Relaxed surfaces of Ir8BGe7 (Pm)

Miller indices refer to the conventional cell with roughly a = 5.6 Å, b = 6.7 Å, c = 6.3 Å, beta = 89.5°. A slab's termination, or an adsorbate's site, needn't be the most stable one. Unless it was free, the lattice is the bulk crystal's, which may come from another functional.

A (021) slab (3 B, 21 Ge and 24 Ir atoms), relaxed in r2SCAN with the first 16 atoms held:
48
Lattice="5.5849 0 0 0.1506 14.1489 0 0 0 22.7936" pbc="T T F"
Ge 4.052 7.607 10.246
Ge 4.486 3.917 10.273
B 4.283 10.991 10.273
Ge 3.977 0.43 10.421
Ir 5.587 9.446 11.087
Ir 5.555 12.463 11.136
Ir 2.857 12.518 11.168
Ir 3.025 5.601 11.26
Ir 2.86 9.609 11.295
Ir 5.511 2.063 11.613
Ir 0.192 6.194 11.608
Ir 2.785 2.325 11.654
Ge 1.551 0.248 12.269
Ge 1.245 4.116 12.289
Ge 1.919 7.652 12.462
Ge 1.32 11.038 12.548
Ge 3.881 2.387 7.403
Ge 3.972 9.303 7.438
Ge 4.625 12.856 7.545
B 4.38 5.765 7.922
Ir 2.799 7.212 8.144
Ir 5.515 7.489 8.137
Ir 2.81 0.343 8.233
Ir 0.046 4.054 8.167
Ir 2.869 4.365 8.346
Ir 5.556 0.833 8.428
Ir 5.629 10.88 8.591
Ir 2.947 11.223 8.616
Ge 1.67 9.16 9.13
Ge 1.296 12.946 9.128
Ge 1.686 2.327 9.364
Ge 1.197 5.83 9.434
B 4.247 2.175 13.364
Ge 4.54 9.298 13.406
Ge 4.167 12.867 13.371
Ge 4.085 5.627 13.57
Ir 0.02 0.623 14.181
Ir 2.789 3.599 14.211
Ir 2.866 0.793 14.253
Ir 5.54 3.594 14.257
Ir 0.148 7.284 14.431
Ir 2.918 10.859 14.471
Ir 2.977 7.687 14.606
Ir 5.682 11.333 14.603
Ge 1.695 5.562 15.077
Ge 1.838 12.987 15.103
Ge 1.195 9.284 15.342
Ge 1.35 2.142 15.675

A (021) slab (3 B, 21 Ge and 24 Ir atoms), relaxed in r2SCAN with the first 25 atoms held:
48
Lattice="5.5849 0 0 0.1506 14.1489 0 0 0 22.7936" pbc="T T F"
Ge 3.881 2.387 6.153
Ge 3.972 9.303 6.188
Ge 4.625 12.856 6.295
B 4.38 5.765 6.672
Ir 0.046 4.054 6.917
Ir 2.799 7.212 6.894
Ir 5.515 7.489 6.887
Ir 2.81 0.343 6.983
Ir 2.869 4.365 7.096
Ir 5.556 0.833 7.178
Ir 5.629 10.88 7.341
Ir 2.947 11.223 7.366
Ge 1.67 9.16 7.88
Ge 1.296 12.946 7.878
Ge 1.686 2.327 8.114
Ge 1.197 5.83 8.184
Ge 4.486 3.917 9.023
Ge 4.052 7.607 8.996
B 4.283 10.991 9.023
Ge 3.977 0.43 9.171
Ir 5.587 9.446 9.837
Ir 2.857 12.518 9.918
Ir 5.555 12.463 9.886
Ir 3.025 5.601 10.01
Ir 2.86 9.609 10.045
Ir 5.465 2.081 10.341
Ir 0.166 6.106 10.321
Ir 2.719 2.305 10.361
Ge 1.414 0.218 10.939
Ge 1.231 4.085 11.094
Ge 1.785 7.685 11.156
Ge 1.361 11.054 11.32
B 4.2 2.193 12.1
Ge 4.505 9.303 12.147
Ge 4.133 12.864 12.13
Ge 4.026 5.629 12.32
Ir 5.534 0.641 12.895
Ir 2.778 0.786 12.903
Ir 2.76 3.587 12.995
Ir 5.495 3.608 13.041
Ir 0.098 7.281 13.148
Ir 2.911 7.695 13.293
Ir 2.896 10.858 13.258
Ir 5.655 11.33 13.348
Ge 1.65 5.567 13.815
Ge 1.795 12.998 13.836
Ge 1.15 9.276 14.086
Ge 1.309 2.101 14.409

A (021) slab (3 B, 21 Ge and 24 Ir atoms), relaxed in r2SCAN with the first 23 atoms held:
48
Lattice="5.5849 0 0 0.1506 14.1489 0 0 0 22.7936" pbc="T T F"
Ge 1.35 2.142 5.868
Ge 1.195 9.284 6.202
Ge 1.838 12.987 6.441
Ge 1.695 5.562 6.467
Ir 2.977 7.687 6.938
Ir 5.682 11.333 6.94
Ir 0.148 7.284 7.113
Ir 2.918 10.859 7.072
Ir 2.866 0.793 7.29
Ir 2.789 3.599 7.332
Ir 5.54 3.594 7.287
Ir 0.02 0.623 7.363
Ge 4.085 5.627 7.974
Ge 4.54 9.298 8.138
B 4.247 2.175 8.18
Ge 4.167 12.867 8.172
Ge 1.32 11.038 8.996
Ge 1.919 7.652 9.081
Ge 1.551 0.248 9.274
Ge 1.245 4.116 9.255
Ir 5.511 2.063 9.93
Ir 2.785 2.325 9.889
Ir 0.192 6.194 9.936
Ir 3.025 5.648 10.232
Ir 2.831 9.576 10.322
Ir 5.576 9.423 10.378
Ir 2.842 12.549 10.355
Ir 5.549 12.534 10.365
Ge 4.066 0.459 11.213
Ge 4.449 3.901 11.196
B 4.293 10.991 11.222
Ge 4.127 7.598 11.311
Ge 1.2 5.814 12.104
Ge 1.655 2.299 12.173
Ge 1.657 9.136 12.442
Ge 1.3 12.953 12.403
Ir 5.631 10.88 12.888
Ir 2.953 11.215 12.878
Ir 5.578 0.807 13.228
Ir 2.876 4.347 13.156
Ir 2.819 0.331 13.342
Ir 5.622 4.022 13.324
Ir 2.814 7.192 13.395
Ir 5.527 7.466 13.416
B 4.379 5.737 13.599
Ge 4.619 12.813 14.008
Ge 3.872 2.386 14.137
Ge 3.988 9.298 14.081

A (021) slab with H2O added as an adsorbate (6 B, 42 Ge, 2 H, 48 Ir and 1 O atoms), relaxed in r2SCAN with the first 50 atoms held:
99
Lattice="11.1698 0 0 0.1506 14.1489 0 0 0 22.7936" pbc="T T F"
Ge 3.881 2.387 6.153
Ge 9.466 2.387 6.153
Ge 3.972 9.303 6.188
Ge 9.557 9.303 6.188
Ge 4.625 12.856 6.295
Ge 10.21 12.856 6.295
B 4.38 5.765 6.672
B 9.965 5.765 6.672
Ir 0.046 4.054 6.917
Ir 5.631 4.054 6.917
Ir 2.799 7.212 6.894
Ir 8.384 7.212 6.894
Ir 5.515 7.489 6.887
Ir 11.1 7.489 6.887
Ir 2.81 0.343 6.983
Ir 8.395 0.343 6.983
Ir 2.869 4.365 7.096
Ir 8.454 4.365 7.096
Ir 5.556 0.833 7.178
Ir 11.14 0.833 7.178
Ir 5.629 10.88 7.341
Ir 11.213 10.88 7.341
Ir 2.947 11.223 7.366
Ir 8.532 11.223 7.366
Ge 1.67 9.16 7.88
Ge 7.255 9.16 7.88
Ge 1.296 12.946 7.878
Ge 6.881 12.946 7.878
Ge 1.686 2.327 8.114
Ge 7.271 2.327 8.114
Ge 1.197 5.83 8.184
Ge 6.782 5.83 8.184
Ge 4.486 3.917 9.023
Ge 10.071 3.917 9.023
Ge 4.052 7.607 8.996
Ge 9.637 7.607 8.996
B 4.283 10.991 9.023
B 9.868 10.991 9.023
Ge 3.977 0.43 9.171
Ge 9.562 0.43 9.171
Ir 5.587 9.446 9.837
Ir 11.172 9.446 9.837
Ir 2.857 12.518 9.918
Ir 5.555 12.463 9.886
Ir 8.442 12.518 9.918
Ir 11.139 12.463 9.886
Ir 3.025 5.601 10.01
Ir 8.61 5.601 10.01
Ir 2.86 9.609 10.045
Ir 8.445 9.609 10.045
Ir 5.467 2.081 10.339
Ir 11.051 2.08 10.334
Ir 0.164 6.1 10.322
Ir 5.752 6.108 10.322
Ir 2.725 2.314 10.353
Ir 8.309 2.308 10.36
Ge 1.413 0.225 10.928
Ge 7.001 0.221 10.932
Ge 1.23 4.081 11.095
Ge 6.814 4.083 11.092
Ge 1.779 7.685 11.154
Ge 7.374 7.683 11.158
Ge 1.355 11.049 11.312
Ge 6.949 11.056 11.318
B 4.203 2.193 12.1
B 9.786 2.188 12.1
Ge 4.52 9.294 12.142
Ge 10.091 9.3 12.148
Ge 4.129 12.864 12.136
Ge 9.717 12.871 12.132
Ge 4.031 5.631 12.32
Ge 9.621 5.624 12.322
Ir 5.535 0.631 12.894
Ir 11.124 0.649 12.902
Ir 2.771 0.793 12.891
Ir 8.357 0.786 12.901
Ir 2.763 3.588 12.993
Ir 5.496 3.599 13.041
Ir 8.346 3.585 12.992
Ir 11.083 3.592 13.043
Ir 0.1 7.284 13.156
Ir 5.688 7.279 13.159
Ir 2.897 10.846 13.237
Ir 2.915 7.705 13.285
Ir 8.503 7.69 13.295
Ir 8.485 10.863 13.254
Ir 5.652 11.323 13.348
Ir 11.235 11.331 13.337
Ge 1.664 5.574 13.807
Ge 7.243 5.564 13.813
Ge 1.791 12.997 13.832
Ge 7.373 12.995 13.845
Ge 1.155 9.282 14.097
Ge 6.748 9.276 14.086
Ge 1.322 2.102 14.418
Ge 6.896 2.1 14.414
H 3.027 12.278 15.949
O 2.427 13.041 15.965
H 3.002 13.82 15.998

A (021) slab with H2O added as an adsorbate (6 B, 42 Ge, 2 H, 48 Ir and 1 O atoms), relaxed in r2SCAN with the first 46 atoms held:
99
Lattice="11.1698 0 0 0.1506 14.1489 0 0 0 22.7936" pbc="T T F"
Ge 1.35 2.142 5.868
Ge 6.934 2.142 5.868
Ge 1.195 9.284 6.202
Ge 6.78 9.284 6.202
Ge 1.838 12.987 6.441
Ge 7.423 12.987 6.441
Ge 1.695 5.562 6.467
Ge 7.28 5.562 6.467
Ir 2.977 7.687 6.938
Ir 8.562 7.687 6.938
Ir 5.682 11.333 6.94
Ir 11.267 11.333 6.94
Ir 0.148 7.284 7.113
Ir 5.733 7.284 7.113
Ir 2.918 10.859 7.072
Ir 8.503 10.859 7.072
Ir 2.866 0.793 7.29
Ir 8.451 0.793 7.29
Ir 2.789 3.599 7.332
Ir 5.54 3.594 7.287
Ir 8.374 3.599 7.332
Ir 11.124 3.594 7.287
Ir 0.02 0.623 7.363
Ir 5.605 0.623 7.363
Ge 4.085 5.627 7.974
Ge 9.67 5.627 7.974
Ge 4.54 9.298 8.138
Ge 10.125 9.298 8.138
B 4.247 2.175 8.18
B 9.832 2.175 8.18
Ge 4.167 12.867 8.172
Ge 9.752 12.867 8.172
Ge 1.32 11.038 8.996
Ge 6.905 11.038 8.996
Ge 1.919 7.652 9.081
Ge 7.504 7.652 9.081
Ge 1.551 0.248 9.274
Ge 7.136 0.248 9.274
Ge 1.245 4.116 9.255
Ge 6.83 4.116 9.255
Ir 5.511 2.063 9.93
Ir 11.096 2.063 9.93
Ir 2.785 2.325 9.889
Ir 8.37 2.325 9.889
Ir 0.192 6.194 9.936
Ir 5.777 6.194 9.936
Ir 3.023 5.646 10.231
Ir 8.612 5.651 10.23
Ir 2.841 9.574 10.327
Ir 8.423 9.577 10.321
Ir 5.586 9.408 10.377
Ir 11.168 9.421 10.378
Ir 2.846 12.543 10.357
Ir 5.561 12.542 10.366
Ir 8.435 12.546 10.353
Ir 11.144 12.537 10.371
Ge 4.037 0.462 11.188
Ge 9.649 0.459 11.212
Ge 4.45 3.902 11.198
Ge 10.039 3.905 11.2
B 4.295 10.99 11.208
B 9.882 10.992 11.218
Ge 4.126 7.592 11.313
Ge 9.713 7.602 11.309
Ge 1.208 5.823 12.104
Ge 6.811 5.81 12.093
Ge 1.653 2.311 12.174
Ge 7.278 2.317 12.182
Ge 1.656 9.136 12.439
Ge 7.243 9.134 12.441
Ge 1.309 12.943 12.419
Ge 6.905 12.968 12.399
Ir 5.638 10.89 12.873
Ir 11.213 10.879 12.89
Ir 2.957 11.191 12.89
Ir 8.537 11.215 12.882
Ir 5.58 0.837 13.176
Ir 11.17 0.809 13.219
Ir 2.875 4.345 13.159
Ir 8.474 4.347 13.171
Ir 2.812 0.354 13.335
Ir 0.049 4.028 13.329
Ir 5.627 4.037 13.323
Ir 8.413 0.34 13.359
Ir 2.824 7.197 13.403
Ir 8.415 7.193 13.393
Ir 5.542 7.437 13.419
Ir 11.124 7.48 13.413
B 4.372 5.73 13.605
B 9.977 5.743 13.602
Ge 4.614 12.841 13.928
Ge 10.206 12.815 14.017
Ge 4.024 9.293 14.069
Ge 9.565 9.302 14.101
Ge 3.887 2.392 14.161
Ge 9.477 2.392 14.164
H 6.057 12.041 15.94
O 5.423 12.772 15.997
H 5.963 13.579 15.995

A (021) slab with NH3 added as an adsorbate (6 B, 42 Ge, 3 H, 48 Ir and 1 N atoms), relaxed in r2SCAN with the first 50 atoms held:
100
Lattice="11.1698 0 0 0.1506 14.1489 0 0 0 22.7936" pbc="T T F"
Ge 3.881 2.387 6.153
Ge 9.466 2.387 6.153
Ge 3.972 9.303 6.188
Ge 9.557 9.303 6.188
Ge 4.625 12.856 6.295
Ge 10.21 12.856 6.295
B 4.38 5.765 6.672
B 9.965 5.765 6.672
Ir 0.046 4.054 6.917
Ir 5.631 4.054 6.917
Ir 2.799 7.212 6.894
Ir 8.384 7.212 6.894
Ir 5.515 7.489 6.887
Ir 11.1 7.489 6.887
Ir 2.81 0.343 6.983
Ir 8.395 0.343 6.983
Ir 2.869 4.365 7.096
Ir 8.454 4.365 7.096
Ir 5.556 0.833 7.178
Ir 11.14 0.833 7.178
Ir 5.629 10.88 7.341
Ir 11.213 10.88 7.341
Ir 2.947 11.223 7.366
Ir 8.532 11.223 7.366
Ge 1.67 9.16 7.88
Ge 7.255 9.16 7.88
Ge 1.296 12.946 7.878
Ge 6.881 12.946 7.878
Ge 1.686 2.327 8.114
Ge 7.271 2.327 8.114
Ge 1.197 5.83 8.184
Ge 6.782 5.83 8.184
Ge 4.486 3.917 9.023
Ge 10.071 3.917 9.023
Ge 4.052 7.607 8.996
Ge 9.637 7.607 8.996
B 4.283 10.991 9.023
B 9.868 10.991 9.023
Ge 3.977 0.43 9.171
Ge 9.562 0.43 9.171
Ir 5.587 9.446 9.837
Ir 11.172 9.446 9.837
Ir 2.857 12.518 9.918
Ir 5.555 12.463 9.886
Ir 8.442 12.518 9.918
Ir 11.139 12.463 9.886
Ir 3.025 5.601 10.01
Ir 8.61 5.601 10.01
Ir 2.86 9.609 10.045
Ir 8.445 9.609 10.045
Ir 5.465 2.082 10.338
Ir 11.048 2.078 10.333
Ir 0.162 6.096 10.322
Ir 5.751 6.11 10.322
Ir 2.723 2.312 10.352
Ir 8.308 2.309 10.359
Ge 1.408 0.223 10.93
Ge 7.001 0.222 10.929
Ge 1.23 4.08 11.095
Ge 6.813 4.084 11.091
Ge 1.772 7.687 11.153
Ge 7.374 7.683 11.159
Ge 1.362 11.052 11.311
Ge 6.948 11.055 11.318
B 4.2 2.192 12.102
B 9.783 2.186 12.101
Ge 4.518 9.294 12.142
Ge 10.09 9.298 12.15
Ge 4.12 12.863 12.142
Ge 9.709 12.873 12.131
Ge 4.028 5.635 12.321
Ge 9.62 5.624 12.323
Ir 5.533 0.628 12.887
Ir 11.124 0.64 12.906
Ir 2.766 0.79 12.884
Ir 8.354 0.787 12.902
Ir 2.76 3.589 12.992
Ir 5.492 3.6 13.038
Ir 8.343 3.586 12.992
Ir 11.078 3.585 13.038
Ir 0.098 7.283 13.157
Ir 5.686 7.279 13.16
Ir 2.891 10.848 13.236
Ir 2.911 7.713 13.281
Ir 8.501 7.689 13.297
Ir 8.481 10.864 13.255
Ir 5.648 11.321 13.344
Ir 11.228 11.337 13.321
Ge 1.669 5.578 13.808
Ge 7.241 5.565 13.814
Ge 7.368 12.995 13.844
Ge 1.789 13.002 13.879
Ge 1.144 9.289 14.1
Ge 6.747 9.276 14.085
Ge 1.322 2.104 14.415
Ge 6.889 2.1 14.412
N 2.042 13.093 15.971
H 3.032 12.97 16.163
H 1.744 13.998 16.328
H 1.522 12.35 16.427

A (021) slab with NH3 added as an adsorbate (6 B, 42 Ge, 3 H, 48 Ir and 1 N atoms), relaxed in r2SCAN with the first 46 atoms held:
100
Lattice="11.1698 0 0 0.1506 14.1489 0 0 0 22.7936" pbc="T T F"
Ge 1.35 2.142 5.868
Ge 6.934 2.142 5.868
Ge 1.195 9.284 6.202
Ge 6.78 9.284 6.202
Ge 1.838 12.987 6.441
Ge 7.423 12.987 6.441
Ge 1.695 5.562 6.467
Ge 7.28 5.562 6.467
Ir 2.977 7.687 6.938
Ir 8.562 7.687 6.938
Ir 5.682 11.333 6.94
Ir 11.267 11.333 6.94
Ir 0.148 7.284 7.113
Ir 5.733 7.284 7.113
Ir 2.918 10.859 7.072
Ir 8.503 10.859 7.072
Ir 2.866 0.793 7.29
Ir 8.451 0.793 7.29
Ir 2.789 3.599 7.332
Ir 5.54 3.594 7.287
Ir 8.374 3.599 7.332
Ir 11.124 3.594 7.287
Ir 0.02 0.623 7.363
Ir 5.605 0.623 7.363
Ge 4.085 5.627 7.974
Ge 9.67 5.627 7.974
Ge 4.54 9.298 8.138
Ge 10.125 9.298 8.138
B 4.247 2.175 8.18
B 9.832 2.175 8.18
Ge 4.167 12.867 8.172
Ge 9.752 12.867 8.172
Ge 1.32 11.038 8.996
Ge 6.905 11.038 8.996
Ge 1.919 7.652 9.081
Ge 7.504 7.652 9.081
Ge 1.551 0.248 9.274
Ge 7.136 0.248 9.274
Ge 1.245 4.116 9.255
Ge 6.83 4.116 9.255
Ir 5.511 2.063 9.93
Ir 11.096 2.063 9.93
Ir 2.785 2.325 9.889
Ir 8.37 2.325 9.889
Ir 0.192 6.194 9.936
Ir 5.777 6.194 9.936
Ir 3.022 5.647 10.231
Ir 8.611 5.649 10.229
Ir 2.843 9.577 10.327
Ir 8.423 9.577 10.322
Ir 5.589 9.401 10.374
Ir 11.17 9.416 10.376
Ir 2.843 12.544 10.358
Ir 5.558 12.535 10.365
Ir 8.43 12.546 10.352
Ir 11.137 12.528 10.371
Ge 4.051 0.458 11.183
Ge 9.647 0.456 11.209
Ge 4.445 3.901 11.197
Ge 10.033 3.902 11.199
B 4.294 10.988 11.211
B 9.88 10.986 11.218
Ge 4.124 7.591 11.313
Ge 9.709 7.601 11.306
Ge 1.204 5.823 12.107
Ge 6.808 5.806 12.095
Ge 1.651 2.313 12.175
Ge 7.279 2.317 12.184
Ge 1.665 9.139 12.442
Ge 7.24 9.132 12.441
Ge 1.297 12.938 12.417
Ge 6.896 12.967 12.403
Ir 5.638 10.889 12.866
Ir 11.212 10.872 12.89
Ir 2.957 11.201 12.898
Ir 8.535 11.216 12.878
Ir 5.574 0.835 13.177
Ir 11.167 0.809 13.216
Ir 2.871 4.343 13.163
Ir 8.47 4.346 13.176
Ir 2.809 0.34 13.312
Ir 5.62 4.03 13.32
Ir 11.211 4.026 13.326
Ir 8.411 0.333 13.352
Ir 2.824 7.196 13.403
Ir 8.414 7.191 13.392
Ir 5.539 7.436 13.418
Ir 11.121 7.49 13.405
B 4.37 5.727 13.603
B 9.979 5.746 13.599
Ge 4.614 12.834 13.954
Ge 10.206 12.811 14.017
Ge 4.022 9.297 14.072
Ge 9.555 9.304 14.102
Ge 3.867 2.378 14.158
Ge 9.471 2.387 14.162
N 4.945 12.679 16.024
H 5.948 12.709 16.183
H 4.583 11.795 16.37
H 4.507 13.448 16.521

A (021) slab with NH3 added as an adsorbate (6 B, 42 Ge, 3 H, 48 Ir and 1 N atoms), relaxed in r2SCAN with the first 46 atoms held:
100
Lattice="11.1698 0 0 0.1506 14.1489 0 0 0 22.7936" pbc="T T F"
Ge 1.35 2.142 5.868
Ge 6.934 2.142 5.868
Ge 1.195 9.284 6.202
Ge 6.78 9.284 6.202
Ge 1.838 12.987 6.441
Ge 7.423 12.987 6.441
Ge 1.695 5.562 6.467
Ge 7.28 5.562 6.467
Ir 2.977 7.687 6.938
Ir 8.562 7.687 6.938
Ir 5.682 11.333 6.94
Ir 11.267 11.333 6.94
Ir 0.148 7.284 7.113
Ir 5.733 7.284 7.113
Ir 2.918 10.859 7.072
Ir 8.503 10.859 7.072
Ir 2.866 0.793 7.29
Ir 8.451 0.793 7.29
Ir 2.789 3.599 7.332
Ir 5.54 3.594 7.287
Ir 8.374 3.599 7.332
Ir 11.124 3.594 7.287
Ir 0.02 0.623 7.363
Ir 5.605 0.623 7.363
Ge 4.085 5.627 7.974
Ge 9.67 5.627 7.974
Ge 4.54 9.298 8.138
Ge 10.125 9.298 8.138
B 4.247 2.175 8.18
B 9.832 2.175 8.18
Ge 4.167 12.867 8.172
Ge 9.752 12.867 8.172
Ge 1.32 11.038 8.996
Ge 6.905 11.038 8.996
Ge 1.919 7.652 9.081
Ge 7.504 7.652 9.081
Ge 1.551 0.248 9.274
Ge 7.136 0.248 9.274
Ge 1.245 4.116 9.255
Ge 6.83 4.116 9.255
Ir 5.511 2.063 9.93
Ir 11.096 2.063 9.93
Ir 2.785 2.325 9.889
Ir 8.37 2.325 9.889
Ir 0.192 6.194 9.936
Ir 5.777 6.194 9.936
Ir 3.032 5.616 10.231
Ir 8.608 5.649 10.226
Ir 2.838 9.574 10.32
Ir 8.422 9.573 10.322
Ir 5.583 9.407 10.376
Ir 11.167 9.419 10.376
Ir 2.844 12.543 10.351
Ir 8.428 12.546 10.356
Ir 11.138 12.542 10.362
Ir 5.557 12.554 10.364
Ge 4.057 0.465 11.207
Ge 9.646 0.464 11.219
Ge 4.531 3.932 11.243
Ge 10.04 3.907 11.185
B 4.298 10.991 11.203
B 9.879 10.991 11.213
Ge 4.107 7.586 11.302
Ge 9.707 7.597 11.304
Ge 1.208 5.826 12.085
Ge 6.769 5.792 12.1
Ge 1.627 2.282 12.16
Ge 7.213 2.293 12.174
Ge 1.653 9.139 12.439
Ge 7.234 9.122 12.439
Ge 1.293 12.941 12.402
Ge 6.894 12.956 12.406
Ir 5.634 10.884 12.867
Ir 11.208 10.876 12.884
Ir 2.958 11.208 12.868
Ir 8.535 11.201 12.871
Ir 2.84 4.335 13.144
Ir 8.457 4.326 13.126
Ir 5.572 0.798 13.24
Ir 11.158 0.79 13.242
Ir 2.819 0.295 13.334
Ir 11.203 4.048 13.328
Ir 8.4 0.337 13.358
Ir 2.803 7.191 13.4
Ir 8.393 7.174 13.389
Ir 5.522 7.449 13.409
Ir 11.109 7.462 13.406
Ir 5.602 4.071 13.472
B 4.33 5.741 13.627
B 9.951 5.734 13.59
Ge 4.625 12.794 14.027
Ge 10.19 12.801 14.02
Ge 3.801 2.364 14.106
Ge 9.475 2.39 14.131
Ge 3.99 9.298 14.082
Ge 9.553 9.283 14.089
N 6.273 4.067 15.625
H 6.938 4.825 15.742
H 6.752 3.201 15.848
H 5.51 4.198 16.28

A (021) slab (6 B, 42 Ge and 48 Ir atoms), relaxed in r2SCAN with the first 50 atoms held:
96
Lattice="11.1698 0 0 0.1506 14.1489 0 0 0 22.7936" pbc="T T F"
Ge 3.881 2.387 6.153
Ge 9.466 2.387 6.153
Ge 3.972 9.303 6.188
Ge 9.557 9.303 6.188
Ge 4.625 12.856 6.295
Ge 10.21 12.856 6.295
B 4.38 5.765 6.672
B 9.965 5.765 6.672
Ir 0.046 4.054 6.917
Ir 5.631 4.054 6.917
Ir 2.799 7.212 6.894
Ir 8.384 7.212 6.894
Ir 5.515 7.489 6.887
Ir 11.1 7.489 6.887
Ir 2.81 0.343 6.983
Ir 8.395 0.343 6.983
Ir 2.869 4.365 7.096
Ir 8.454 4.365 7.096
Ir 5.556 0.833 7.178
Ir 11.14 0.833 7.178
Ir 5.629 10.88 7.341
Ir 11.213 10.88 7.341
Ir 2.947 11.223 7.366
Ir 8.532 11.223 7.366
Ge 1.67 9.16 7.88
Ge 7.255 9.16 7.88
Ge 1.296 12.946 7.878
Ge 6.881 12.946 7.878
Ge 1.686 2.327 8.114
Ge 7.271 2.327 8.114
Ge 1.197 5.83 8.184
Ge 6.782 5.83 8.184
Ge 4.486 3.917 9.023
Ge 10.071 3.917 9.023
Ge 4.052 7.607 8.996
Ge 9.637 7.607 8.996
B 4.283 10.991 9.023
B 9.868 10.991 9.023
Ge 3.977 0.43 9.171
Ge 9.562 0.43 9.171
Ir 5.587 9.446 9.837
Ir 11.172 9.446 9.837
Ir 2.857 12.518 9.918
Ir 5.555 12.463 9.886
Ir 8.442 12.518 9.918
Ir 11.139 12.463 9.886
Ir 3.025 5.601 10.01
Ir 8.61 5.601 10.01
Ir 2.86 9.609 10.045
Ir 8.445 9.609 10.045
Ir 5.469 2.081 10.336
Ir 11.054 2.081 10.336
Ir 0.165 6.108 10.321
Ir 5.751 6.109 10.321
Ir 2.724 2.308 10.36
Ir 8.309 2.308 10.359
Ge 1.419 0.221 10.934
Ge 7.003 0.221 10.934
Ge 1.23 4.084 11.091
Ge 6.814 4.085 11.09
Ge 1.785 7.685 11.158
Ge 7.37 7.686 11.158
Ge 1.363 11.055 11.322
Ge 6.948 11.054 11.321
B 4.202 2.195 12.093
B 9.787 2.194 12.093
Ge 4.499 9.308 12.143
Ge 10.085 9.309 12.144
Ge 4.134 12.868 12.129
Ge 9.719 12.867 12.13
Ge 4.033 5.63 12.319
Ge 9.617 5.63 12.319
Ir 5.538 0.643 12.892
Ir 11.123 0.641 12.892
Ir 2.779 0.789 12.901
Ir 8.364 0.789 12.901
Ir 2.762 3.59 12.99
Ir 5.498 3.603 13.041
Ir 8.347 3.591 12.989
Ir 11.082 3.6 13.04
Ir 0.099 7.288 13.152
Ir 5.684 7.289 13.151
Ir 2.914 7.694 13.295
Ir 8.499 7.693 13.295
Ir 2.895 10.869 13.265
Ir 8.479 10.869 13.263
Ir 5.652 11.325 13.346
Ir 11.238 11.326 13.346
Ge 1.647 5.567 13.811
Ge 7.231 5.567 13.811
Ge 1.788 13.003 13.841
Ge 7.372 13.003 13.84
Ge 1.159 9.279 14.089
Ge 6.744 9.278 14.088
Ge 1.316 2.103 14.411
Ge 6.901 2.103 14.412
